Relaxed structures from a DFT study of an N vacancy near the interface of pseudomorphic Al0.25Ga0.75N on GaN(0001)

They can include metastable forms and reference structures, such as a clean host or a free molecule. Learned potentials proposed many of the starting structures, and made any amorphous part.

A periodic cell (Al20Ga140N159, charge -1), relaxed in r2SCAN:
319
Lattice="12.7344 0 0 0 11.0283 0 0 0 25.7721" pbc="T T T"
N -0.001 1.838 0.709
N 3.183 1.837 0.663
N 6.366 1.839 0.71
N 9.549 1.837 0.663
N 1.589 4.593 0.708
N 4.776 4.593 0.71
N 7.956 4.593 0.71
N 11.143 4.593 0.708
N -0.001 7.35 0.662
N 3.183 7.352 0.71
N 6.366 7.351 0.667
N 9.549 7.352 0.71
N 1.593 10.106 0.71
N 4.773 10.107 0.71
N 7.959 10.107 0.709
N 11.139 10.106 0.71
Ga 1.596 0.92 1.334
Ga 4.77 0.92 1.336
Ga 7.962 0.92 1.336
Ga 11.136 0.92 1.334
Ga 3.183 3.669 1.335
Ga 6.366 3.674 1.349
Ga 9.549 3.669 1.335
Ga 12.733 3.674 1.346
Ga 1.585 6.434 1.335
Ga 4.779 6.434 1.339
Ga 7.953 6.434 1.339
Ga 11.146 6.434 1.335
Ga -0.001 9.18 1.334
Ga 3.184 9.187 1.347
Ga 6.366 9.182 1.337
Ga 9.548 9.187 1.347
N 1.594 0.91 3.289
N 4.774 0.911 3.29
N 7.958 0.911 3.29
N 11.137 0.91 3.289
N 3.183 3.666 3.289
N 6.366 3.667 3.301
N 9.548 3.666 3.289
N 12.733 3.667 3.296
N 1.589 6.424 3.29
N 4.776 6.424 3.294
N 7.955 6.424 3.294
N 11.143 6.424 3.29
N 3.185 9.178 3.297
N 6.366 9.178 3.292
N 9.547 9.178 3.297
N 12.733 9.175 3.287
Ga 3.185 1.831 3.932
Ga 6.366 1.828 3.935
Ga 9.547 1.831 3.932
Ga 12.733 1.826 3.927
Ga 1.592 4.585 3.932
Ga 4.773 4.585 3.938
Ga 7.959 4.585 3.937
Ga 11.14 4.585 3.932
Ga -0.001 7.338 3.938
Ga 3.182 7.339 3.936
Ga 6.366 7.342 3.94
Ga 9.55 7.339 3.936
Ga 1.59 10.096 3.925
Ga 4.775 10.1 3.933
Ga 7.957 10.1 3.933
Ga 11.141 10.096 3.925
N -0.001 1.816 5.878
N 3.188 1.827 5.881
N 6.366 1.824 5.888
N 9.544 1.827 5.881
N 1.591 4.577 5.882
N 4.773 4.578 5.891
N 7.959 4.578 5.891
N 11.141 4.577 5.882
N -0.001 7.328 5.89
N 3.181 7.329 5.889
N 6.366 7.335 5.891
N 9.551 7.329 5.889
N 1.592 10.084 5.874
N 4.775 10.094 5.885
N 7.957 10.094 5.885
N 11.14 10.084 5.874
Ga 1.599 0.895 6.506
Ga 4.775 0.904 6.529
Ga 7.957 0.904 6.529
Ga 11.133 0.895 6.506
Ga 3.178 3.662 6.537
Ga 6.366 3.661 6.538
Ga 9.553 3.662 6.537
Ga 12.733 3.657 6.523
Ga 1.59 6.407 6.539
Ga 4.774 6.414 6.535
Ga 7.957 6.414 6.535
Ga 11.142 6.408 6.539
Ga 3.184 9.169 6.526
Ga 6.366 9.175 6.53
Ga 9.548 9.169 6.526
Ga 12.733 9.169 6.521
N 1.612 0.881 8.444
N 11.119 0.881 8.444
N 4.776 0.9 8.479
N 7.955 0.9 8.479
N 12.733 3.637 8.468
N 3.172 3.661 8.49
N 6.365 3.66 8.493
N 9.559 3.661 8.489
N 1.588 6.394 8.492
N 4.775 6.408 8.486
N 7.956 6.408 8.486
N 11.144 6.395 8.491
N 3.187 9.159 8.476
N 6.366 9.17 8.481
N 9.544 9.159 8.476
N 12.733 9.163 8.468
Ga 3.18 1.82 9.118
Ga 6.366 1.819 9.127
Ga 9.551 1.82 9.118
Ga 12.733 1.778 9.058
Ga 4.765 4.572 9.14
Ga 7.967 4.572 9.14
Ga -0.001 7.326 9.124
Ga 3.179 7.321 9.127
Ga 6.366 7.331 9.126
Ga 9.552 7.321 9.127
Ga 1.592 10.081 9.109
Ga 4.773 10.091 9.122
Ga 7.958 10.091 9.122
Ga 11.139 10.08 9.109
Ga 1.566 4.554 9.163
Ga 11.165 4.554 9.162
N 12.733 1.685 10.954
N 3.181 1.828 11.064
N 6.366 1.824 11.078
N 9.55 1.828 11.064
N 1.535 4.541 11.124
N 11.195 4.541 11.122
N 4.756 4.573 11.096
N 7.975 4.573 11.095
N -0.001 7.33 11.066
N 3.179 7.316 11.075
N 6.366 7.337 11.076
N 9.553 7.315 11.074
N 1.6 10.06 11.055
N 4.776 10.098 11.075
N 7.957 10.098 11.075
N 11.131 10.06 11.055
Ga 1.6 0.871 11.682
Ga 4.767 0.915 11.717
Ga 7.965 0.915 11.717
Ga 11.131 0.871 11.682
Ga 6.365 3.666 11.719
Ga 1.576 6.399 11.73
Ga 4.772 6.416 11.724
Ga 7.959 6.416 11.724
Ga 11.156 6.399 11.728
Ga 3.186 9.16 11.706
Ga 6.366 9.179 11.718
Ga 9.546 9.159 11.706
Ga 12.733 9.165 11.707
Ga 12.73 3.447 11.846
Ga 3.141 3.664 11.756
Ga 9.59 3.664 11.756
N 1.65 0.91 13.638
N 11.079 0.907 13.638
N 3.198 9.207 13.649
N 9.533 9.203 13.649
N 4.739 0.972 13.675
N 7.993 0.971 13.675
N 3.067 3.688 13.712
N 6.366 3.702 13.664
N 9.665 3.687 13.712
N 1.574 6.536 13.67
N 4.807 6.46 13.68
N 7.925 6.459 13.68
N 11.16 6.534 13.67
N 6.366 9.17 13.677
N 12.733 9.182 13.665
Ga 12.73 1.942 14.023
Al 3.153 1.871 14.269
Ga 6.366 1.863 14.291
Al 9.579 1.87 14.268
Ga 4.724 4.605 14.293
Ga 8.007 4.604 14.293
Al 0 7.393 14.276
Ga 3.192 7.374 14.293
Al 6.366 7.361 14.28
Ga 9.54 7.371 14.293
Ga 1.593 10.12 14.28
Ga 4.773 10.138 14.285
Ga 7.959 10.137 14.284
Ga 11.137 10.118 14.281
Ga 1.335 4.699 14.367
Ga 11.4 4.696 14.365
N 12.733 1.95 16.117
N 3.185 1.866 16.166
N 6.366 1.896 16.25
N 9.547 1.865 16.166
N -0.001 7.384 16.179
N 6.366 7.373 16.175
N 1.62 10.121 16.241
N 4.745 10.117 16.245
N 7.987 10.117 16.245
N 11.112 10.121 16.242
N 1.584 4.625 16.331
N 4.807 4.6 16.25
N 7.925 4.599 16.25
N 11.15 4.624 16.329
N 3.188 7.421 16.255
N 9.545 7.42 16.255
Ga 4.763 0.948 16.842
Ga 7.969 0.948 16.842
Ga 1.57 0.973 16.79
Ga 11.162 0.973 16.79
Al 0 3.716 16.833
Al 6.366 3.7 16.839
Ga 9.547 3.695 16.85
Ga 4.779 6.458 16.849
Ga 7.954 6.458 16.849
Ga -0.001 9.215 16.844
Al 3.182 9.223 16.842
Ga 6.366 9.206 16.844
Al 9.55 9.222 16.842
Ga 3.186 3.696 16.851
Ga 1.59 6.48 16.871
Ga 11.143 6.479 16.87
N -0.001 3.691 18.739
N 6.366 3.697 18.736
N 3.183 9.215 18.737
N 9.549 9.215 18.737
N 1.615 0.966 18.773
N 4.741 0.957 18.805
N 7.991 0.958 18.805
N 11.117 0.966 18.773
N 3.19 3.655 18.818
N 9.543 3.655 18.817
N 1.558 6.485 18.83
N 4.807 6.472 18.811
N 7.925 6.472 18.811
N 11.175 6.485 18.829
N -0.001 9.177 18.807
N 6.366 9.171 18.806
Ga -0.001 1.865 19.4
Al 3.177 1.855 19.396
Ga 6.366 1.865 19.402
Al 9.555 1.855 19.396
Ga 1.586 4.611 19.397
Ga 4.781 4.61 19.41
Ga 7.952 4.609 19.409
Ga 11.146 4.611 19.397
Al -0.001 7.381 19.419
Ga 3.185 7.384 19.413
Al 6.366 7.371 19.407
Ga 9.547 7.383 19.412
Ga 1.595 10.137 19.393
Ga 4.77 10.127 19.405
Ga 7.962 10.127 19.405
Ga 11.137 10.137 19.393
N 3.18 1.848 21.292
N 9.552 1.848 21.292
N -0.001 7.371 21.308
N 6.366 7.366 21.299
N -0.001 1.888 21.365
N 6.366 1.89 21.366
N 1.558 4.59 21.366
N 4.809 4.59 21.372
N 7.924 4.59 21.372
N 11.174 4.591 21.366
N 3.185 7.406 21.373
N 9.547 7.406 21.373
N 1.624 10.108 21.36
N 4.742 10.104 21.367
N 7.99 10.104 21.367
N 11.108 10.107 21.36
Ga 1.596 0.936 21.967
Ga 4.767 0.936 21.965
Ga 7.965 0.936 21.965
Ga 11.136 0.936 21.967
Al -0.001 3.69 21.964
Ga 3.181 3.68 21.963
Al 6.366 3.688 21.971
Ga 9.551 3.68 21.963
Ga 1.585 6.449 21.967
Ga 4.781 6.45 21.971
Ga 7.951 6.45 21.971
Ga 11.147 6.45 21.967
Ga -0.001 9.202 21.965
Al 3.182 9.206 21.968
Ga 6.366 9.196 21.969
Al 9.55 9.206 21.968
N 1.625 0.946 23.927
N 4.739 0.946 23.925
N 7.993 0.946 23.925
N 11.107 0.946 23.927
N 3.183 3.641 23.925
N 9.549 3.641 23.925
N 6.366 3.682 23.865
N 12.733 3.682 23.861
N 1.557 6.46 23.927
N 4.81 6.46 23.93
N 7.922 6.46 23.93
N 11.175 6.46 23.927
N 3.182 9.198 23.863
N 6.366 9.156 23.928
N 9.55 9.198 23.863
N 12.733 9.158 23.926
Ga -0.001 1.849 24.527
Al 3.183 1.844 24.536
Ga 6.366 1.848 24.528
Al 9.549 1.844 24.536
Ga 1.587 4.598 24.526
Ga 4.777 4.598 24.528
Ga 7.954 4.598 24.528
Ga 11.145 4.598 24.526
Al -0.001 7.358 24.534
Ga 3.182 7.363 24.528
Al 6.366 7.357 24.54
Ga 9.55 7.362 24.528
Ga 1.594 10.114 24.529
Ga 4.77 10.113 24.528
Ga 7.962 10.113 24.528
Ga 11.138 10.114 24.529

A periodic cell (Al20Ga140N159, net moment 1 μB), relaxed in r2SCAN:
319
Lattice="12.7344 0 0 0 11.0283 0 0 0 25.7721" pbc="T T T"
N 0 1.841 0.712
N 3.183 1.839 0.666
N 6.367 1.841 0.712
N 9.551 1.839 0.668
N 1.59 4.596 0.712
N 4.777 4.596 0.712
N 7.958 4.596 0.713
N 11.144 4.596 0.712
N 0 7.354 0.667
N 3.184 7.356 0.711
N 6.367 7.354 0.666
N 9.551 7.356 0.713
N 1.593 10.11 0.711
N 4.774 10.11 0.711
N 7.961 10.11 0.714
N 11.141 10.11 0.713
Ga 1.597 0.923 1.337
Ga 4.77 0.924 1.337
Ga 7.965 0.924 1.339
Ga 11.137 0.924 1.339
Ga 0 3.678 1.349
Ga 3.184 3.672 1.337
Ga 6.368 3.678 1.349
Ga 9.551 3.671 1.338
Ga 1.587 6.438 1.337
Ga 4.781 6.438 1.336
Ga 7.954 6.438 1.338
Ga 11.148 6.438 1.338
Ga 0 9.187 1.338
Ga 3.183 9.193 1.348
Ga 6.367 9.186 1.338
Ga 9.551 9.192 1.351
N 1.596 0.924 3.292
N 4.778 0.924 3.293
N 7.966 0.924 3.296
N 11.144 0.924 3.295
N 0.004 3.68 3.301
N 3.188 3.678 3.293
N 6.373 3.68 3.301
N 9.556 3.677 3.295
N 1.593 6.439 3.293
N 4.782 6.439 3.292
N 7.962 6.438 3.295
N 11.148 6.438 3.294
N 0.003 9.193 3.295
N 3.187 9.196 3.3
N 6.371 9.192 3.294
N 9.555 9.194 3.303
Ga 0.004 1.841 3.932
Ga 3.187 1.841 3.933
Ga 6.372 1.841 3.931
Ga 9.556 1.843 3.939
Ga 1.597 4.6 3.93
Ga 4.781 4.6 3.928
Ga 7.966 4.599 3.934
Ga 11.146 4.6 3.932
Ga 0.003 7.357 3.935
Ga 3.189 7.357 3.928
Ga 6.373 7.356 3.935
Ga 9.556 7.355 3.934
Ga 1.594 10.115 3.933
Ga 4.781 10.114 3.931
Ga 7.963 10.114 3.933
Ga 11.147 10.115 3.935
N 0.007 1.845 5.888
N 3.189 1.841 5.887
N 6.375 1.843 5.887
N 9.56 1.845 5.895
N 1.602 4.603 5.885
N 4.787 4.602 5.883
N 7.972 4.601 5.89
N 11.151 4.601 5.888
N 0.004 7.36 5.888
N 3.193 7.362 5.883
N 6.377 7.358 5.888
N 9.561 7.357 5.891
N 1.597 10.118 5.889
N 4.784 10.116 5.886
N 7.967 10.114 5.889
N 11.149 10.118 5.893
Ga 1.595 0.928 6.53
Ga 4.783 0.925 6.524
Ga 7.966 0.924 6.526
Ga 11.153 0.928 6.534
Ga 0.009 3.683 6.522
Ga 3.197 3.681 6.514
Ga 6.378 3.682 6.523
Ga 9.563 3.684 6.532
Ga 1.601 6.445 6.515
Ga 4.784 6.44 6.52
Ga 7.969 6.439 6.527
Ga 11.151 6.436 6.53
Ga 0.007 9.198 6.527
Ga 3.19 9.2 6.524
Ga 6.375 9.197 6.525
Ga 9.559 9.195 6.528
N 1.592 0.933 8.488
N 4.784 0.927 8.478
N 7.968 0.923 8.481
N 11.159 0.933 8.492
N 0.019 3.688 8.477
N 3.206 3.68 8.465
N 6.384 3.682 8.479
N 9.572 3.685 8.491
N 4.786 6.443 8.474
N 7.972 6.44 8.482
N 11.155 6.431 8.488
N 1.603 6.454 8.466
N 0.008 9.2 8.482
N 3.189 9.206 8.481
N 6.376 9.197 8.479
N 9.562 9.194 8.486
Ga 3.192 1.845 9.113
Ga 6.376 1.843 9.117
Ga 9.559 1.843 9.119
Ga 0.01 1.864 9.14
Ga 1.619 4.613 9.083
Ga 4.791 4.604 9.109
Ga 7.976 4.602 9.118
Ga 11.17 4.595 9.138
Ga 0.009 7.361 9.114
Ga 3.196 7.366 9.11
Ga 6.379 7.359 9.114
Ga 9.565 7.353 9.125
Ga 1.596 10.124 9.123
Ga 4.785 10.119 9.117
Ga 7.967 10.113 9.12
Ga 11.153 10.119 9.121
N 1.66 4.638 11.019
N 3.185 1.844 11.066
N 6.373 1.839 11.073
N 9.552 1.839 11.069
N 0.004 1.887 11.114
N 4.8 4.607 11.063
N 7.982 4.599 11.073
N 11.186 4.581 11.111
N 9.57 7.343 11.083
N 0.005 7.36 11.067
N 3.202 7.376 11.065
N 6.381 7.357 11.066
N 1.588 10.133 11.082
N 4.785 10.12 11.072
N 7.966 10.109 11.075
N 11.151 10.121 11.076
Ga 1.585 0.945 11.73
Ga 4.775 0.928 11.711
Ga 7.963 0.918 11.713
Ga 11.143 0.932 11.718
Ga 3.213 3.684 11.69
Ga 6.384 3.68 11.699
Ga 9.568 3.671 11.716
Ga 4.787 6.444 11.705
Ga 7.968 6.435 11.713
Ga 11.162 6.421 11.731
Ga 1.611 6.461 11.691
Ga 0.002 9.195 11.714
Ga 3.186 9.211 11.701
Ga 6.371 9.192 11.711
Ga 9.56 9.187 11.704
Ga 0.103 3.741 11.777
N 3.193 3.639 13.649
N 6.357 3.673 13.646
N 3.163 9.215 13.649
N 4.72 0.939 13.67
N 7.968 0.919 13.673
N 11.07 0.907 13.669
N 1.552 0.995 13.691
N 9.517 3.616 13.668
N 7.924 6.442 13.673
N 11.195 6.364 13.692
N 1.567 6.472 13.65
N 4.802 6.459 13.665
N 12.721 9.143 13.674
N 6.356 9.151 13.671
N 9.548 9.154 13.652
Ga 1.548 4.578 14.157
Al 3.156 1.846 14.272
Ga 6.348 1.834 14.286
Al 9.523 1.82 14.28
Ga 12.617 1.918 14.325
Ga 11.164 4.454 14.321
Ga 4.769 4.603 14.283
Ga 7.945 4.59 14.291
Ga 9.562 7.309 14.292
Al 12.73 7.333 14.274
Ga 3.181 7.367 14.283
Al 6.364 7.351 14.274
Ga 1.56 10.134 14.289
Ga 4.765 10.113 14.288
Ga 7.954 10.09 14.288
Ga 11.13 10.089 14.293
N 3.168 1.831 16.164
N 9.533 1.827 16.174
N 6.351 1.868 16.242
N 1.519 4.556 16.162
N 4.788 4.574 16.238
N 7.911 4.569 16.246
N 6.357 7.346 16.168
N 12.721 7.346 16.165
N 3.171 7.381 16.237
N 9.541 7.376 16.245
N 1.609 10.087 16.242
N 4.732 10.086 16.244
N 7.979 10.081 16.245
N 11.098 10.08 16.248
N 12.715 1.856 16.28
N 11.15 4.57 16.277
Ga 4.754 0.919 16.846
Ga 7.947 0.913 16.85
Ga 3.154 3.667 16.817
Al 6.348 3.67 16.843
Al 12.715 3.665 16.844
Ga 1.57 6.416 16.817
Ga 4.769 6.433 16.845
Al 3.17 9.184 16.84
Ga 6.354 9.177 16.848
Al 9.538 9.178 16.845
Ga 12.724 9.175 16.849
Ga 1.587 0.914 16.85
Ga 11.112 0.907 16.862
Ga 9.526 3.656 16.86
Ga 7.941 6.428 16.851
Ga 11.138 6.431 16.851
N 6.353 3.671 18.734
N 12.727 3.672 18.736
N 3.171 9.184 18.732
N 9.539 9.183 18.737
N 1.615 0.931 18.807
N 4.729 0.934 18.803
N 7.978 0.931 18.807
N 11.094 0.929 18.815
N 3.165 3.636 18.782
N 9.536 3.63 18.814
N 1.548 6.439 18.782
N 4.798 6.448 18.801
N 7.915 6.446 18.806
N 11.165 6.448 18.808
N 6.355 9.147 18.805
N 12.725 9.145 18.805
Al 3.171 1.837 19.402
Ga 6.354 1.839 19.41
Al 9.536 1.83 19.416
Ga 12.724 1.839 19.408
Ga 1.575 4.587 19.408
Ga 4.764 4.586 19.401
Ga 7.938 4.587 19.413
Ga 11.138 4.586 19.409
Al 6.356 7.347 19.408
Al 12.727 7.344 19.403
Ga 3.17 7.351 19.4
Ga 9.54 7.352 19.412
Ga 1.588 10.1 19.41
Ga 4.757 10.101 19.408
Ga 7.953 10.099 19.411
Ga 11.126 10.096 19.413
N 3.176 1.838 21.293
N 9.541 1.833 21.303
N 6.359 7.349 21.297
N 12.73 7.347 21.293
N 6.359 1.873 21.367
N 12.726 1.873 21.367
N 1.552 4.573 21.365
N 4.798 4.572 21.361
N 7.917 4.573 21.369
N 11.167 4.572 21.367
N 3.174 7.386 21.36
N 9.543 7.386 21.369
N 1.617 10.087 21.367
N 4.734 10.087 21.366
N 7.984 10.086 21.369
N 11.102 10.085 21.37
Ga 1.591 0.921 21.969
Ga 4.76 0.92 21.97
Ga 7.956 0.919 21.974
Ga 11.129 0.918 21.973
Ga 3.176 3.666 21.971
Al 6.357 3.673 21.971
Ga 9.543 3.666 21.973
Al 12.727 3.673 21.971
Ga 1.579 6.433 21.971
Ga 4.773 6.433 21.968
Ga 7.944 6.434 21.973
Ga 11.143 6.433 21.971
Al 3.176 9.186 21.97
Ga 6.359 9.18 21.972
Al 9.543 9.186 21.975
Ga 12.728 9.178 21.971
N 1.623 0.938 23.927
N 4.736 0.938 23.927
N 7.989 0.938 23.93
N 11.104 0.938 23.929
N 3.179 3.635 23.928
N 9.546 3.635 23.929
N 6.362 3.675 23.864
N 12.73 3.675 23.865
N 1.553 6.452 23.928
N 4.806 6.452 23.926
N 7.92 6.452 23.929
N 11.174 6.452 23.928
N 6.363 9.149 23.928
N 12.73 9.148 23.928
N 3.179 9.188 23.863
N 9.546 9.189 23.867
Al 3.18 1.837 24.54
Ga 6.363 1.842 24.532
Al 9.547 1.837 24.541
Ga 12.731 1.841 24.531
Ga 1.584 4.592 24.531
Ga 4.775 4.592 24.531
Ga 7.951 4.592 24.532
Ga 11.143 4.592 24.531
Ga 3.18 7.356 24.531
Al 6.363 7.351 24.54
Ga 9.547 7.355 24.532
Al 12.731 7.351 24.541
Ga 1.592 10.106 24.53
Ga 4.767 10.106 24.53
Ga 7.959 10.106 24.533
Ga 11.135 10.106 24.532

A periodic cell (Al20Ga140N159, net moment 1 μB), relaxed in r2SCAN:
319
Lattice="12.7344 0 0 0 11.0283 0 0 0 25.7721" pbc="T T T"
N 3.182 1.839 0.668
N 6.365 1.841 0.712
N 9.549 1.839 0.666
N 12.733 1.841 0.712
N 1.588 4.595 0.712
N 4.774 4.595 0.712
N 7.955 4.595 0.712
N 11.142 4.596 0.712
N 3.181 7.355 0.713
N 6.365 7.353 0.666
N 9.549 7.356 0.712
N 12.732 7.354 0.667
N 1.591 10.11 0.713
N 4.771 10.109 0.714
N 7.959 10.11 0.711
N 11.139 10.11 0.711
Ga 1.595 0.923 1.339
Ga 4.767 0.923 1.339
Ga 7.962 0.923 1.337
Ga 11.136 0.923 1.337
Ga 3.181 3.671 1.338
Ga 6.364 3.677 1.349
Ga 9.548 3.671 1.337
Ga 12.732 3.677 1.349
Ga 1.584 6.437 1.338
Ga 4.778 6.437 1.338
Ga 7.951 6.438 1.337
Ga 11.145 6.438 1.337
Ga 6.365 9.186 1.338
Ga 9.549 9.193 1.348
Ga 12.732 9.186 1.338
Ga 3.181 9.191 1.351
N 1.589 0.923 3.295
N 4.767 0.923 3.296
N 7.955 0.923 3.293
N 11.136 0.923 3.292
N 3.177 3.676 3.295
N 6.359 3.679 3.301
N 9.544 3.677 3.293
N 12.729 3.679 3.301
N 1.585 6.437 3.294
N 4.77 6.437 3.295
N 7.951 6.438 3.292
N 11.139 6.439 3.294
N 3.177 9.193 3.304
N 6.361 9.191 3.294
N 9.546 9.195 3.3
N 12.73 9.193 3.295
Ga 3.177 1.842 3.939
Ga 6.361 1.84 3.931
Ga 9.546 1.84 3.933
Ga 12.729 1.84 3.932
Ga 1.587 4.599 3.932
Ga 4.767 4.599 3.934
Ga 7.952 4.599 3.928
Ga 11.135 4.599 3.93
Ga 3.177 7.354 3.934
Ga 6.36 7.356 3.935
Ga 9.544 7.356 3.928
Ga 12.73 7.357 3.935
Ga 1.586 10.114 3.935
Ga 4.77 10.113 3.933
Ga 7.952 10.113 3.931
Ga 11.139 10.114 3.933
N 3.174 1.844 5.895
N 6.358 1.842 5.887
N 9.544 1.84 5.887
N 12.727 1.844 5.887
N 1.582 4.6 5.888
N 4.762 4.6 5.89
N 7.946 4.601 5.883
N 11.131 4.602 5.885
N 3.173 7.356 5.891
N 6.356 7.357 5.889
N 9.54 7.361 5.883
N 12.73 7.359 5.888
N 1.584 10.117 5.893
N 4.766 10.114 5.889
N 7.95 10.115 5.887
N 11.136 10.117 5.889
Ga 1.58 0.927 6.533
Ga 4.767 0.923 6.526
Ga 7.95 0.924 6.524
Ga 11.138 0.927 6.53
Ga 3.17 3.683 6.532
Ga 6.355 3.681 6.523
Ga 9.536 3.68 6.514
Ga 12.724 3.682 6.522
Ga 1.582 6.435 6.53
Ga 4.764 6.438 6.527
Ga 7.95 6.439 6.521
Ga 11.133 6.445 6.515
Ga 3.174 9.194 6.528
Ga 6.359 9.196 6.525
Ga 9.543 9.199 6.524
Ga 12.726 9.197 6.527
N 1.574 0.932 8.492
N 4.764 0.923 8.481
N 7.949 0.926 8.478
N 11.141 0.933 8.488
N 3.16 3.684 8.491
N 6.348 3.681 8.479
N 9.527 3.679 8.464
N 12.714 3.688 8.477
N 1.578 6.43 8.489
N 4.761 6.439 8.482
N 7.947 6.442 8.475
N 11.13 6.454 8.465
N 3.171 9.193 8.487
N 6.357 9.196 8.479
N 9.544 9.205 8.481
N 12.725 9.199 8.482
Ga 3.175 1.843 9.119
Ga 6.357 1.842 9.117
Ga 9.542 1.844 9.113
Ga 12.723 1.863 9.139
Ga 1.563 4.594 9.139
Ga 4.757 4.601 9.119
Ga 7.942 4.603 9.109
Ga 11.114 4.612 9.082
Ga 3.168 7.352 9.125
Ga 6.354 7.358 9.114
Ga 9.538 7.365 9.11
Ga 12.725 7.36 9.114
Ga 1.58 10.119 9.121
Ga 4.766 10.113 9.12
Ga 7.948 10.118 9.117
Ga 11.138 10.123 9.123
N 11.071 4.638 11.017
N 3.181 1.839 11.069
N 6.36 1.839 11.073
N 9.548 1.843 11.066
N 12.729 1.885 11.113
N 1.545 4.58 11.112
N 4.75 4.599 11.073
N 7.932 4.607 11.063
N 3.162 7.343 11.083
N 6.352 7.357 11.066
N 9.531 7.375 11.065
N 12.728 7.359 11.068
N 1.581 10.122 11.076
N 4.767 10.108 11.076
N 7.947 10.12 11.072
N 11.145 10.132 11.083
Ga 1.589 0.933 11.717
Ga 4.77 0.918 11.713
Ga 7.957 0.927 11.711
Ga 11.147 0.945 11.73
Ga 3.164 3.671 11.716
Ga 6.348 3.68 11.699
Ga 9.52 3.683 11.69
Ga 1.57 6.42 11.731
Ga 4.764 6.435 11.713
Ga 7.946 6.444 11.705
Ga 11.122 6.46 11.691
Ga 3.172 9.187 11.704
Ga 6.361 9.192 11.711
Ga 9.546 9.21 11.701
Ga 12.731 9.194 11.714
Ga 12.627 3.739 11.777
N 9.538 3.639 13.649
N 6.375 3.673 13.646
N 11.166 6.47 13.65
N 9.57 9.213 13.649
N 1.66 0.911 13.669
N 4.763 0.92 13.673
N 8.012 0.939 13.67
N 11.179 0.995 13.691
N 3.215 3.617 13.668
N 1.537 6.365 13.692
N 4.808 6.443 13.673
N 7.93 6.458 13.665
N 0.01 9.143 13.673
N 3.182 9.157 13.652
N 6.375 9.152 13.671
Ga 11.185 4.575 14.156
Al 3.208 1.821 14.28
Ga 6.383 1.834 14.286
Al 9.576 1.846 14.272
Ga 0.113 1.921 14.326
Ga 1.568 4.455 14.324
Ga 4.786 4.591 14.291
Ga 7.963 4.602 14.283
Al 0.002 7.333 14.274
Ga 3.17 7.31 14.292
Al 6.367 7.351 14.274
Ga 9.551 7.365 14.283
Ga 1.601 10.091 14.293
Ga 4.777 10.091 14.288
Ga 7.967 10.113 14.288
Ga 11.172 10.134 14.289
N 3.198 1.829 16.174
N 9.563 1.832 16.164
N 6.38 1.869 16.242
N 4.82 4.57 16.247
N 7.943 4.574 16.238
N 11.212 4.556 16.161
N 0.01 7.347 16.165
N 6.374 7.346 16.168
N 3.19 7.378 16.245
N 9.56 7.381 16.237
N 1.633 10.082 16.248
N 4.752 10.082 16.244
N 7.999 10.087 16.243
N 11.121 10.088 16.242
N 0.016 1.857 16.28
N 1.582 4.571 16.28
Ga 4.784 0.913 16.85
Ga 7.977 0.919 16.846
Ga 11.144 0.914 16.85
Al 0.016 3.666 16.844
Al 6.383 3.671 16.843
Ga 9.577 3.668 16.817
Ga 7.962 6.433 16.844
Ga 11.162 6.417 16.817
Ga 0.007 9.176 16.849
Al 3.193 9.18 16.845
Ga 6.376 9.177 16.848
Al 9.561 9.184 16.84
Ga 1.619 0.908 16.862
Ga 3.205 3.657 16.861
Ga 1.594 6.433 16.851
Ga 4.79 6.43 16.851
N 0.004 3.673 18.736
N 6.377 3.672 18.734
N 3.191 9.184 18.737
N 9.559 9.185 18.731
N 1.636 0.931 18.815
N 4.752 0.932 18.806
N 8.001 0.935 18.803
N 11.115 0.932 18.807
N 3.195 3.631 18.814
N 9.565 3.637 18.782
N 1.565 6.449 18.808
N 4.816 6.448 18.806
N 7.933 6.448 18.8
N 11.182 6.44 18.782
N 0.005 9.146 18.805
N 6.375 9.148 18.805
Ga 0.007 1.84 19.408
Al 3.194 1.831 19.416
Ga 6.376 1.84 19.41
Al 9.559 1.838 19.402
Ga 1.593 4.587 19.408
Ga 4.792 4.588 19.413
Ga 7.966 4.587 19.401
Ga 11.155 4.588 19.408
Al 0.003 7.345 19.403
Al 6.375 7.348 19.408
Ga 3.19 7.354 19.413
Ga 9.56 7.352 19.4
Ga 1.604 10.098 19.413
Ga 4.777 10.1 19.411
Ga 7.973 10.102 19.407
Ga 11.143 10.101 19.41
N 3.19 1.834 21.303
N 9.555 1.839 21.293
N 0.001 7.348 21.293
N 6.372 7.349 21.297
N 0.005 1.873 21.367
N 6.372 1.873 21.367
N 1.563 4.573 21.367
N 4.814 4.574 21.369
N 7.933 4.573 21.361
N 11.179 4.574 21.365
N 3.188 7.387 21.37
N 9.557 7.387 21.36
N 1.628 10.086 21.37
N 4.747 10.087 21.369
N 7.997 10.088 21.366
N 11.113 10.087 21.367
Ga 1.602 0.919 21.973
Ga 4.775 0.919 21.974
Ga 7.971 0.921 21.97
Ga 11.139 0.921 21.969
Al 0.004 3.674 21.971
Ga 3.188 3.666 21.973
Al 6.373 3.674 21.971
Ga 9.555 3.667 21.971
Ga 1.588 6.434 21.97
Ga 4.787 6.435 21.973
Ga 7.958 6.434 21.968
Ga 11.152 6.434 21.971
Ga 0.003 9.178 21.971
Al 3.188 9.187 21.975
Ga 6.372 9.18 21.972
Al 9.555 9.187 21.97
N 1.628 0.938 23.929
N 4.742 0.938 23.93
N 7.996 0.939 23.927
N 11.108 0.939 23.927
N 3.185 3.635 23.929
N 9.552 3.635 23.928
N 0.001 3.675 23.865
N 6.369 3.675 23.864
N 1.557 6.453 23.928
N 4.811 6.453 23.929
N 7.926 6.452 23.926
N 11.178 6.452 23.928
N 0.001 9.149 23.928
N 6.368 9.149 23.928
N 3.185 9.189 23.867
N 9.552 9.189 23.863
Ga 0.001 1.842 24.531
Al 3.184 1.837 24.541
Ga 6.369 1.842 24.532
Al 9.552 1.838 24.54
Ga 1.589 4.592 24.531
Ga 4.78 4.592 24.532
Ga 7.956 4.593 24.531
Ga 11.147 4.592 24.531
Al 0.001 7.352 24.541
Ga 3.184 7.356 24.532
Al 6.368 7.352 24.54
Ga 9.551 7.356 24.531
Ga 1.596 10.106 24.532
Ga 4.773 10.106 24.533
Ga 7.964 10.107 24.53
Ga 11.139 10.106 24.53
